Relaxed point defects in Cu3AsSe3S (Cm)

Each is one defect in a periodic cell, named by the atoms that it adds and removes. Nearby atoms may have rearranged, and its site needn't be the most stable one. Unless it was free, the lattice is the bulk crystal's, which may come from another functional.

One S vacancy (As6Cu18S5Se18), relaxed in r2SCAN:
47
Lattice="3.8411 -7.7894 -5.4464 3.8986 -7.7894 5.457 -7.7397 -7.7894 -0.0107" pbc="T T T"
Se -3.85 -13.668 -4.01
Se 0.21 -13.614 -4.016
Se 0.072 -9.781 -3.978
Se 3.888 -9.694 -4
Cu -1.811 -17.972 -3.037
Cu -1.803 -13.198 -3.04
Cu 1.994 -9.8 -2.554
Cu -1.905 -9.641 -2.637
Cu 2.096 -13.506 -2.545
Cu 1.998 -5.761 -2.547
Se 2.146 -15.582 -1.376
Se -1.91 -19.497 -1.322
S -5.73 -11.673 -1.343
Se -1.909 -11.662 -1.336
S 2.046 -11.661 -1.318
S -1.864 -7.794 -1.327
Se 2.057 -7.783 -1.289
As -3.561 -15.568 -0.093
As 0.153 -19.473 0.005
Cu -3.93 -11.719 0.014
As 0.159 -11.68 0.016
Cu -7.693 -7.789 -0.021
As -3.733 -7.8 -0.006
Cu -0.001 -7.798 -0.023
As 0.12 -3.9 0.012
As 4.084 -15.574 0.095
Cu 3.829 -11.64 0.061
Cu 0.614 -15.574 0.372
Se -3.854 -13.685 1.411
Se -3.638 -9.778 1.43
Se 0.116 -9.709 1.424
Se 3.898 -9.669 1.426
Se 0.103 -5.883 1.419
Se 0.02 -17.508 1.472
Se 0.025 -13.644 1.48
Se 3.97 -13.581 1.491
Cu -1.944 -17.624 2.836
Cu 2.002 -13.739 2.823
Cu -1.952 -13.548 2.828
Cu -1.746 -9.864 2.894
Cu 2.013 -9.607 2.867
Cu 1.987 -5.958 2.867
Se -1.844 -15.583 4.04
S -1.789 -11.717 4.114
Se 2.031 -11.683 4.058
S 2.067 -7.786 4.151
Cu 0.043 -11.695 5.437

One Cu vacancy (As6Cu17S6Se18), relaxed in r2SCAN:
47
Lattice="3.8411 -7.7894 -5.4464 3.8986 -7.7894 5.457 -7.7397 -7.7894 -0.0107" pbc="T T T"
Se -3.816 -13.663 -4.097
Se 3.939 -9.702 -4.087
Se 0.053 -13.61 -4.004
Se 0.074 -9.758 -4.007
Cu -1.914 -17.426 -2.64
Cu -1.927 -13.727 -2.649
Cu 1.993 -13.523 -2.611
Cu 2.057 -9.857 -2.643
Cu -1.862 -9.635 -2.62
Cu 2.043 -5.722 -2.633
Se -1.844 -19.453 -1.366
Se 1.962 -15.578 -1.377
Se -1.862 -11.695 -1.382
Se 2.034 -7.793 -1.385
S -1.88 -15.573 -1.336
S -5.741 -11.696 -1.316
S 2.019 -11.676 -1.321
S -1.806 -7.792 -1.333
As -3.737 -15.578 0.043
Cu -0.026 -15.576 -0.012
As 3.98 -15.578 0.008
Cu -3.873 -11.703 -0.006
As 0.135 -11.689 0.035
Cu 3.878 -11.663 0.003
As -3.699 -7.791 0.002
Cu 0.036 -7.792 -0.012
As 0.132 -19.468 0.087
As 0.135 -3.895 0.081
Se 3.971 -13.605 1.443
Se -3.788 -9.764 1.436
Se 0.068 -17.469 1.479
Se 0.074 -13.66 1.464
Se -3.78 -13.612 1.481
Se 3.955 -9.754 1.492
Se 0.093 -9.718 1.454
Se 0.104 -5.891 1.47
Cu 2.041 -13.739 2.834
Cu -1.857 -9.845 2.839
Cu -1.84 -17.598 2.908
Cu -1.832 -13.557 2.9
Cu 2.006 -9.622 2.89
Cu 2.019 -5.957 2.904
S -1.844 -11.679 4.148
Se 2.053 -11.695 4.093
Se -1.774 -15.574 4.172
S 1.954 -7.794 4.186
Cu 0.031 -11.684 5.442
